Relaxed surfaces of Ti3Cu2O (P4132)

Miller indices refer to the conventional cell with roughly a = 6.7 Å. A slab's termination, or an adsorbate's site, needn't be the most stable one. Unless it was free, the lattice is the bulk crystal's, which may come from another functional.

A (110) slab (16 Cu, 8 O and 24 Ti atoms), relaxed in RPBE with the first 30 atoms held:
48
Lattice="6.8 0 0 0 9.6169 0 0 0 24.3166" pbc="T T F"
Cu 0.273 4.22 6.275
Cu 4.827 7.801 6.275
Cu 6.351 0.032 6.909
Cu 5.549 2.372 6.909
Ti 4.641 5.293 7.05
Ti 0.459 6.728 7.05
Ti 3.626 0.209 7.727
Ti 1.474 2.195 7.727
Cu 2.16 4.816 7.854
Cu 2.94 7.205 7.854
Cu 3.846 3.07 8.504
O 5.95 6.011 8.506
Cu 1.254 8.951 8.504
Ti 6.489 3.987 8.925
Ti 5.411 8.034 8.925
Ti 5.95 1.202 9.296
O 4.25 0 9.707
O 0.85 2.404 9.707
Ti 4.25 5.6 9.707
Ti 0.85 6.421 9.707
Ti 2.55 1.202 10.117
Ti 1.99 4.002 10.513
Ti 3.11 8.019 10.513
Cu 4.624 3.078 10.908
O 2.55 6.011 10.908
Cu 0.476 8.943 10.908
Cu 6.324 4.809 11.583
Cu 5.576 7.213 11.583
Ti 4.81 0.396 11.715
Ti 0.29 2.008 11.715
Ti 3.704 5.194 12.499
Ti 1.396 6.828 12.499
Cu 2.879 2.414 12.594
Cu 2.221 9.607 12.594
O 5.95 1.202 13.32
Cu 1.158 4.113 13.447
Cu 3.942 7.908 13.447
Ti 5.386 3.189 13.635
Ti 6.514 8.832 13.635
Ti 5.95 6.011 14.091
Ti 4.285 0.863 14.568
Ti 0.815 1.541 14.568
O 4.352 4.807 14.596
O 0.748 7.214 14.596
Ti 2.55 6.011 14.77
Ti 3.158 3.209 15.035
Ti 1.942 8.813 15.035
O 2.55 1.202 15.561

A (110) slab with O added as an adsorbate (16 Cu, 9 O and 24 Ti atoms, net moment 2.1 μB), relaxed in r2SCAN with the first 26 atoms held:
49
Lattice="6.6971 0 0 0 9.4827 0 0 0 24.196" pbc="T T F"
Cu 3.623 2.975 6.342
Cu 1.394 8.875 6.341
Cu 2.122 4.772 6.932
Cu 2.897 7.077 6.93
Ti 3.81 0.457 7.036
Ti 1.207 1.909 7.046
Ti 4.804 4.959 7.687
Ti 0.216 6.889 7.684
Cu 6.25 0.006 7.87
Cu 5.468 2.362 7.868
O 2.511 1.184 8.497
Cu 0.441 4.079 8.488
Cu 4.58 7.769 8.486
Ti 3.022 3.179 8.902
Ti 1.999 8.673 8.899
Ti 2.512 5.925 9.24
Ti 4.188 0.759 9.652
Ti 0.839 1.608 9.671
O 4.185 4.741 9.665
O 0.837 7.109 9.659
Ti 5.861 5.925 10.083
Ti 5.315 3.168 10.471
Ti 6.406 8.679 10.474
Cu 1.197 4.069 10.848
Cu 3.826 7.784 10.845
O 5.858 1.183 10.851
Cu 2.897 2.363 11.549
Cu 2.115 0.006 11.556
Ti 3.652 5.112 11.619
Ti 1.352 6.726 11.671
Ti 4.719 0.401 12.415
Ti 0.315 1.963 12.419
Cu 6.191 4.726 12.508
Cu 5.518 7.116 12.523
O 2.544 5.925 13.164
Cu 4.511 3.062 13.357
Cu 0.524 8.734 13.405
Ti 1.969 3.966 13.502
Ti 3.087 7.939 13.478
Ti 2.528 1.194 13.997
O 0.928 2.373 14.439
Ti 4.134 5.532 14.447
O 4.147 0.034 14.461
Ti 5.873 1.152 14.737
Ti 1.163 6.35 14.665
Ti 6.447 3.94 14.929
Ti 5.2 7.783 14.988
O 3.209 7.024 15.304
O 5.997 5.883 15.395

A (110) slab with O added as an adsorbate (16 Cu, 9 O and 24 Ti atoms, net moment 1.8 μB), relaxed in r2SCAN with the first 25 atoms held:
49
Lattice="6.6971 0 0 0 9.4827 0 0 0 24.196" pbc="T T F"
O 5.861 5.926 6.182
Ti 6.388 3.93 6.667
Ti 5.333 7.922 6.667
Ti 5.861 1.185 6.963
O 0.908 2.385 7.254
Ti 4.215 5.56 7.293
Ti 0.809 6.291 7.294
O 4.115 9.466 7.252
Ti 2.511 1.184 7.709
Ti 1.935 3.954 8.19
Ti 3.088 7.897 8.191
Cu 4.49 3.061 8.354
Cu 0.533 8.792 8.353
O 2.51 5.926 8.463
Cu 6.223 4.744 9.146
Cu 5.499 7.109 9.147
Ti 4.73 0.373 9.276
Ti 0.288 1.997 9.281
Ti 3.637 5.114 10.043
Ti 1.382 6.738 10.048
Cu 2.151 0.002 10.176
Cu 2.875 2.366 10.177
O 5.858 1.183 10.845
Cu 1.197 4.069 10.848
Cu 3.826 7.784 10.851
Ti 5.298 3.177 11.243
Ti 6.419 8.674 11.243
Ti 5.858 5.926 11.7
Ti 4.155 0.772 12.002
Ti 0.865 1.596 12.001
O 4.185 4.741 12.07
O 0.835 7.111 12.072
Ti 2.511 5.926 12.477
Ti 3.008 3.182 12.8
Ti 2.012 8.67 12.802
O 2.51 1.184 13.197
Cu 0.458 4.022 13.157
Cu 4.561 7.829 13.158
Cu 6.259 0.012 13.819
Cu 5.457 2.356 13.819
Ti 4.857 4.987 14.125
Ti 0.161 6.861 14.125
Ti 3.826 0.494 14.637
Ti 1.193 1.875 14.635
Cu 2.129 4.768 14.732
Cu 2.889 7.084 14.733
Cu 3.596 2.969 15.335
O 5.857 5.924 15.315
Cu 1.422 8.882 15.336

A (110) slab (16 Cu, 8 O and 24 Ti atoms, net moment 4.8 μB), relaxed in r2SCAN with the first 26 atoms held:
48
Lattice="6.6971 0 0 0 9.4827 0 0 0 24.196" pbc="T T F"
Cu 3.623 2.975 6.342
Cu 1.394 8.875 6.341
Cu 2.122 4.772 6.932
Cu 2.897 7.077 6.93
Ti 3.81 0.457 7.036
Ti 1.207 1.909 7.046
Ti 4.804 4.959 7.687
Ti 0.216 6.889 7.684
Cu 6.25 0.006 7.87
Cu 5.468 2.362 7.868
O 2.511 1.184 8.497
Cu 0.441 4.079 8.488
Cu 4.58 7.769 8.486
Ti 3.022 3.179 8.902
Ti 1.999 8.673 8.899
Ti 2.512 5.925 9.24
Ti 4.188 0.759 9.652
Ti 0.839 1.608 9.671
O 4.185 4.741 9.665
O 0.837 7.109 9.659
Ti 5.861 5.925 10.083
Ti 5.315 3.168 10.471
Ti 6.406 8.679 10.474
Cu 1.197 4.069 10.848
Cu 3.826 7.784 10.845
O 5.858 1.183 10.851
Cu 2.133 0.001 11.549
Cu 2.891 2.365 11.547
Ti 3.644 5.126 11.635
Ti 1.38 6.727 11.633
Ti 4.698 0.404 12.417
Ti 0.324 1.959 12.417
Cu 6.187 4.731 12.521
Cu 5.533 7.119 12.521
O 2.511 5.925 13.22
Cu 4.491 3.06 13.354
Cu 0.533 8.789 13.356
Ti 1.931 3.956 13.491
Ti 3.091 7.894 13.494
Ti 2.513 1.184 14.014
O 0.907 2.394 14.44
Ti 4.213 5.562 14.392
Ti 0.811 6.285 14.39
O 4.12 9.456 14.44
Ti 5.861 1.183 14.734
Ti 6.388 3.93 15.02
Ti 5.333 7.917 15.02
O 5.862 5.924 15.5

A (110) slab with O2H added as an adsorbate (16 Cu, 1 H, 10 O and 24 Ti atoms, net moment 4.2 μB), relaxed in r2SCAN with the first 26 atoms held:
51
Lattice="6.6971 0 0 0 9.4827 0 0 0 24.196" pbc="T T F"
Cu 3.623 2.975 6.342
Cu 1.394 8.875 6.341
Cu 2.122 4.772 6.932
Cu 2.897 7.077 6.93
Ti 3.81 0.457 7.036
Ti 1.207 1.909 7.046
Ti 4.804 4.959 7.687
Ti 0.216 6.889 7.684
Cu 6.25 0.006 7.87
Cu 5.468 2.362 7.868
O 2.511 1.184 8.497
Cu 0.441 4.079 8.488
Cu 4.58 7.769 8.486
Ti 3.022 3.179 8.902
Ti 1.999 8.673 8.899
Ti 2.512 5.925 9.24
Ti 4.188 0.759 9.652
Ti 0.839 1.608 9.671
O 4.185 4.741 9.665
O 0.837 7.109 9.659
Ti 5.861 5.925 10.083
Ti 5.315 3.168 10.471
Ti 6.406 8.679 10.474
Cu 1.197 4.069 10.848
Cu 3.826 7.784 10.845
O 5.858 1.183 10.851
Cu 2.141 0.004 11.549
Cu 2.896 2.366 11.54
Ti 3.659 5.144 11.643
Ti 1.399 6.752 11.623
Ti 4.717 0.387 12.427
Ti 0.329 1.96 12.411
Cu 6.189 4.712 12.503
Cu 5.508 7.112 12.557
O 2.462 5.928 13.235
Cu 4.509 3.029 13.344
Cu 0.528 8.792 13.34
Ti 1.941 3.957 13.472
Ti 3.086 7.903 13.541
Ti 2.532 1.186 13.992
Ti 0.652 6.283 14.291
O 4.157 0.043 14.418
O 0.94 2.375 14.437
Ti 4.187 5.486 14.427
Ti 5.911 1.15 14.813
Ti 6.382 3.862 15.01
Ti 5.304 7.951 15.232
O 3.569 7.09 15.294
O 5.917 5.771 15.531
O 5.843 9.429 16.487
H 6.553 9.387 17.129

A (110) slab with O2H added as an adsorbate (16 Cu, 1 H, 10 O and 24 Ti atoms, net moment 2 μB), relaxed in r2SCAN with the first 25 atoms held:
51
Lattice="6.6971 0 0 0 9.4827 0 0 0 24.196" pbc="T T F"
O 5.861 5.926 6.182
Ti 6.388 3.93 6.667
Ti 5.333 7.922 6.667
Ti 5.861 1.185 6.963
O 0.908 2.385 7.254
Ti 4.215 5.56 7.293
Ti 0.809 6.291 7.294
O 4.115 9.466 7.252
Ti 2.511 1.184 7.709
Ti 1.935 3.954 8.19
Ti 3.088 7.897 8.191
Cu 4.49 3.061 8.354
Cu 0.533 8.792 8.353
O 2.51 5.926 8.463
Cu 6.223 4.744 9.146
Cu 5.499 7.109 9.147
Ti 4.73 0.373 9.276
Ti 0.288 1.997 9.281
Ti 3.637 5.114 10.043
Ti 1.382 6.738 10.048
Cu 2.151 0.002 10.176
Cu 2.875 2.366 10.177
O 5.858 1.183 10.845
Cu 1.197 4.069 10.848
Cu 3.826 7.784 10.851
Ti 5.301 3.159 11.198
Ti 6.416 8.679 11.195
Ti 5.87 5.898 11.63
Ti 4.153 0.77 12.036
O 4.189 4.744 12.01
O 0.841 7.108 12.024
Ti 0.834 1.625 12.091
Ti 2.53 5.946 12.449
Ti 3.011 3.197 12.763
Ti 1.981 8.684 12.853
Cu 0.445 4.072 13.233
Cu 4.552 7.746 13.221
O 2.504 1.218 13.295
Cu 6.221 9.471 13.718
Cu 5.495 2.356 13.777
Ti 4.761 4.977 14.009
Ti 0.202 6.858 13.985
Ti 3.806 0.381 14.742
Cu 2.14 4.775 14.746
Cu 2.798 7.131 14.79
Ti 1.291 1.757 14.961
Cu 3.742 3.062 15.332
Cu 1.1 8.747 15.481
O 2.912 1.443 15.984
O 0.327 0.96 16.448
H 0.771 1.091 17.296

A (110) slab with CO added as an adsorbate (1 C, 16 Cu, 9 O and 24 Ti atoms, net moment 1.6 μB), relaxed in r2SCAN with the first 26 atoms held:
50
Lattice="6.6971 0 0 0 9.4827 0 0 0 24.196" pbc="T T F"
Cu 3.623 2.975 6.342
Cu 1.394 8.875 6.341
Cu 2.122 4.772 6.932
Cu 2.897 7.077 6.93
Ti 3.81 0.457 7.036
Ti 1.207 1.909 7.046
Ti 4.804 4.959 7.687
Ti 0.216 6.889 7.684
Cu 6.25 0.006 7.87
Cu 5.468 2.362 7.868
O 2.511 1.184 8.497
Cu 0.441 4.079 8.488
Cu 4.58 7.769 8.486
Ti 3.022 3.179 8.902
Ti 1.999 8.673 8.899
Ti 2.512 5.925 9.24
Ti 4.188 0.759 9.652
Ti 0.839 1.608 9.671
O 4.185 4.741 9.665
O 0.837 7.109 9.659
Ti 5.861 5.925 10.083
Ti 5.315 3.168 10.471
Ti 6.406 8.679 10.474
Cu 1.197 4.069 10.848
Cu 3.826 7.784 10.845
O 5.858 1.183 10.851
Cu 2.129 0.01 11.557
Cu 2.839 2.367 11.558
Ti 3.6 5.11 11.616
Ti 1.398 6.737 11.626
Ti 4.698 0.415 12.425
Ti 0.31 2.019 12.455
Cu 6.242 4.768 12.529
Cu 5.523 7.145 12.509
Cu 4.571 3.036 13.083
O 2.524 5.874 13.252
Cu 0.511 8.817 13.36
Ti 3.059 7.905 13.502
Ti 2.067 3.885 13.78
Ti 2.441 1.187 14.057
Ti 0.777 6.277 14.317
Ti 4.254 5.549 14.362
O 4.074 0.006 14.457
O 0.802 2.394 14.57
Ti 5.815 1.207 14.795
C 4.004 3.496 14.928
Ti 5.319 7.968 15.003
Ti 6.181 3.969 15.079
O 5.886 6.005 15.483
O 4.783 2.649 15.784

A (110) slab with OH added as an adsorbate (16 Cu, 1 H, 9 O and 24 Ti atoms, net moment 3.9 μB), relaxed in r2SCAN with the first 26 atoms held:
50
Lattice="6.6971 0 0 0 9.4827 0 0 0 24.196" pbc="T T F"
Cu 3.623 2.975 6.342
Cu 1.394 8.875 6.341
Cu 2.122 4.772 6.932
Cu 2.897 7.077 6.93
Ti 3.81 0.457 7.036
Ti 1.207 1.909 7.046
Ti 4.804 4.959 7.687
Ti 0.216 6.889 7.684
Cu 6.25 0.006 7.87
Cu 5.468 2.362 7.868
O 2.511 1.184 8.497
Cu 0.441 4.079 8.488
Cu 4.58 7.769 8.486
Ti 3.022 3.179 8.902
Ti 1.999 8.673 8.899
Ti 2.512 5.925 9.24
Ti 4.188 0.759 9.652
Ti 0.839 1.608 9.671
O 4.185 4.741 9.665
O 0.837 7.109 9.659
Ti 5.861 5.925 10.083
Ti 5.315 3.168 10.471
Ti 6.406 8.679 10.474
Cu 1.197 4.069 10.848
Cu 3.826 7.784 10.845
O 5.858 1.183 10.851
Cu 2.133 9.481 11.548
Cu 2.888 2.366 11.551
Ti 3.641 5.122 11.643
Ti 1.376 6.727 11.629
Ti 4.703 0.429 12.428
Ti 0.333 1.96 12.42
Cu 6.181 4.724 12.518
Cu 5.524 7.112 12.522
O 2.495 5.918 13.222
Cu 0.518 8.788 13.343
Cu 4.488 3.046 13.365
Ti 1.926 3.946 13.503
Ti 3.108 7.88 13.471
Ti 2.492 1.165 14.014
Ti 4.187 5.554 14.412
Ti 0.782 6.287 14.369
O 4.106 9.432 14.377
O 0.889 2.383 14.456
Ti 5.855 1.189 14.826
Ti 6.364 3.929 15.011
Ti 5.364 7.941 15.1
O 5.846 5.942 15.496
O 5.63 9.419 16.465
H 6.311 9.395 17.141

A (110) slab with OH added as an adsorbate (16 Cu, 1 H, 9 O and 24 Ti atoms, net moment 1.9 μB), relaxed in r2SCAN with the first 25 atoms held:
50
Lattice="6.6971 0 0 0 9.4827 0 0 0 24.196" pbc="T T F"
O 5.861 5.926 6.182
Ti 6.388 3.93 6.667
Ti 5.333 7.922 6.667
Ti 5.861 1.185 6.963
O 0.908 2.385 7.254
Ti 4.215 5.56 7.293
Ti 0.809 6.291 7.294
O 4.115 9.466 7.252
Ti 2.511 1.184 7.709
Ti 1.935 3.954 8.19
Ti 3.088 7.897 8.191
Cu 4.49 3.061 8.354
Cu 0.533 8.792 8.353
O 2.51 5.926 8.463
Cu 6.223 4.744 9.146
Cu 5.499 7.109 9.147
Ti 4.73 0.373 9.276
Ti 0.288 1.997 9.281
Ti 3.637 5.114 10.043
Ti 1.382 6.738 10.048
Cu 2.151 0.002 10.176
Cu 2.875 2.366 10.177
O 5.858 1.183 10.845
Cu 1.197 4.069 10.848
Cu 3.826 7.784 10.851
Ti 5.303 3.173 11.239
Ti 6.414 8.677 11.243
Ti 5.857 5.923 11.674
Ti 4.151 0.77 11.996
Ti 0.87 1.598 12.001
O 4.188 4.741 12.059
O 0.832 7.096 12.061
Ti 2.514 5.924 12.479
Ti 3.017 3.178 12.804
Ti 2.011 8.664 12.797
O 2.509 1.178 13.202
Cu 0.465 4.027 13.166
Cu 4.555 7.817 13.166
Cu 6.249 0.002 13.83
Cu 5.46 2.349 13.816
Ti 0.167 6.894 14.044
Ti 4.871 4.954 14.05
Ti 3.818 0.469 14.642
Ti 1.19 1.872 14.64
Cu 2.147 4.763 14.736
Cu 2.869 7.09 14.733
Cu 3.6 2.953 15.344
Cu 1.402 8.887 15.358
O 5.852 5.941 15.48
H 5.371 6.463 16.133

A (110) slab with N added as an adsorbate (16 Cu, 1 N, 8 O and 24 Ti atoms, net moment 2.8 μB), relaxed in r2SCAN with the first 26 atoms held:
49
Lattice="6.6971 0 0 0 9.4827 0 0 0 24.196" pbc="T T F"
Cu 3.623 2.975 6.342
Cu 1.394 8.875 6.341
Cu 2.122 4.772 6.932
Cu 2.897 7.077 6.93
Ti 3.81 0.457 7.036
Ti 1.207 1.909 7.046
Ti 4.804 4.959 7.687
Ti 0.216 6.889 7.684
Cu 6.25 0.006 7.87
Cu 5.468 2.362 7.868
O 2.511 1.184 8.497
Cu 0.441 4.079 8.488
Cu 4.58 7.769 8.486
Ti 3.022 3.179 8.902
Ti 1.999 8.673 8.899
Ti 2.512 5.925 9.24
Ti 4.188 0.759 9.652
Ti 0.839 1.608 9.671
O 4.185 4.741 9.665
O 0.837 7.109 9.659
Ti 5.861 5.925 10.083
Ti 5.315 3.168 10.471
Ti 6.406 8.679 10.474
Cu 1.197 4.069 10.848
Cu 3.826 7.784 10.845
O 5.858 1.183 10.851
Cu 2.112 0.008 11.548
Cu 2.897 2.368 11.549
Ti 3.664 5.121 11.621
Ti 1.342 6.714 11.672
Ti 4.698 0.43 12.398
Ti 0.319 1.947 12.428
Cu 6.191 4.726 12.502
Cu 5.518 7.126 12.552
O 2.544 5.906 13.145
Cu 4.516 3.067 13.355
Cu 0.522 8.732 13.407
Ti 1.962 3.962 13.493
Ti 3.088 7.937 13.47
Ti 2.529 1.203 14.009
O 4.17 0.044 14.422
O 0.922 2.382 14.449
Ti 4.103 5.518 14.497
Ti 5.887 1.143 14.716
Ti 1.241 6.405 14.695
Ti 6.467 3.986 14.917
Ti 5.102 7.724 15.103
N 3.185 7.015 15.305
O 5.995 5.892 15.414

A (110) slab with CH3 added as an adsorbate (1 C, 16 Cu, 3 H, 8 O and 24 Ti atoms, net moment 4 μB), relaxed in r2SCAN with the first 26 atoms held:
52
Lattice="6.6971 0 0 0 9.4827 0 0 0 24.196" pbc="T T F"
Cu 3.623 2.975 6.342
Cu 1.394 8.875 6.341
Cu 2.122 4.772 6.932
Cu 2.897 7.077 6.93
Ti 3.81 0.457 7.036
Ti 1.207 1.909 7.046
Ti 4.804 4.959 7.687
Ti 0.216 6.889 7.684
Cu 6.25 0.006 7.87
Cu 5.468 2.362 7.868
O 2.511 1.184 8.497
Cu 0.441 4.079 8.488
Cu 4.58 7.769 8.486
Ti 3.022 3.179 8.902
Ti 1.999 8.673 8.899
Ti 2.512 5.925 9.24
Ti 4.188 0.759 9.652
Ti 0.839 1.608 9.671
O 4.185 4.741 9.665
O 0.837 7.109 9.659
Ti 5.861 5.925 10.083
Ti 5.315 3.168 10.471
Ti 6.406 8.679 10.474
Cu 1.197 4.069 10.848
Cu 3.826 7.784 10.845
O 5.858 1.183 10.851
Cu 2.132 0 11.544
Cu 2.886 2.366 11.552
Ti 3.644 5.121 11.645
Ti 1.375 6.722 11.63
Ti 4.701 0.429 12.426
Ti 0.325 1.968 12.424
Cu 6.182 4.728 12.518
Cu 5.527 7.113 12.518
O 2.498 5.914 13.221
Cu 0.526 8.789 13.345
Cu 4.488 3.045 13.367
Ti 1.933 3.945 13.507
Ti 3.106 7.877 13.464
Ti 2.485 1.169 14.01
Ti 4.193 5.57 14.421
Ti 0.792 6.285 14.376
O 4.091 9.437 14.375
O 0.888 2.38 14.459
Ti 5.858 1.14 14.826
Ti 6.365 3.925 14.995
Ti 5.364 7.981 15.072
O 5.856 5.944 15.488
C 5.539 9.46 16.789
H 5.002 0.915 17.028
H 4.844 8.684 17.172
H 6.424 9.426 17.428

A (110) slab with CH3 added as an adsorbate (1 C, 16 Cu, 3 H, 8 O and 24 Ti atoms, net moment 2.9 μB), relaxed in r2SCAN with the first 26 atoms held:
52
Lattice="6.6971 0 0 0 9.4827 0 0 0 24.196" pbc="T T F"
Cu 3.623 2.975 6.342
Cu 1.394 8.875 6.341
Cu 2.122 4.772 6.932
Cu 2.897 7.077 6.93
Ti 3.81 0.457 7.036
Ti 1.207 1.909 7.046
Ti 4.804 4.959 7.687
Ti 0.216 6.889 7.684
Cu 6.25 0.006 7.87
Cu 5.468 2.362 7.868
O 2.511 1.184 8.497
Cu 0.441 4.079 8.488
Cu 4.58 7.769 8.486
Ti 3.022 3.179 8.902
Ti 1.999 8.673 8.899
Ti 2.512 5.925 9.24
Ti 4.188 0.759 9.652
Ti 0.839 1.608 9.671
O 4.185 4.741 9.665
O 0.837 7.109 9.659
Ti 5.861 5.925 10.083
Ti 5.315 3.168 10.471
Ti 6.406 8.679 10.474
Cu 1.197 4.069 10.848
Cu 3.826 7.784 10.845
O 5.858 1.183 10.851
Cu 2.893 2.363 11.546
Cu 2.139 0.003 11.551
Ti 3.634 5.106 11.642
Ti 1.447 6.783 11.615
Ti 4.681 0.388 12.407
Ti 0.313 1.955 12.416
Cu 6.188 4.712 12.488
Cu 5.523 7.124 12.493
O 2.5 5.938 13.289
Cu 0.53 8.8 13.347
Cu 4.501 3.048 13.364
Ti 1.966 3.954 13.494
Ti 3.064 7.913 13.601
Ti 2.526 1.199 13.998
Ti 0.638 6.244 14.209
Ti 4.327 5.592 14.299
O 0.926 2.39 14.435
O 4.144 0.019 14.46
Ti 5.877 1.16 14.733
Ti 6.388 3.891 15.024
Ti 5.344 7.89 15.087
O 5.936 5.826 15.545
H 2.388 7.619 15.822
C 3.35 7.07 15.886
H 3.088 6.057 16.242
H 3.865 7.539 16.749
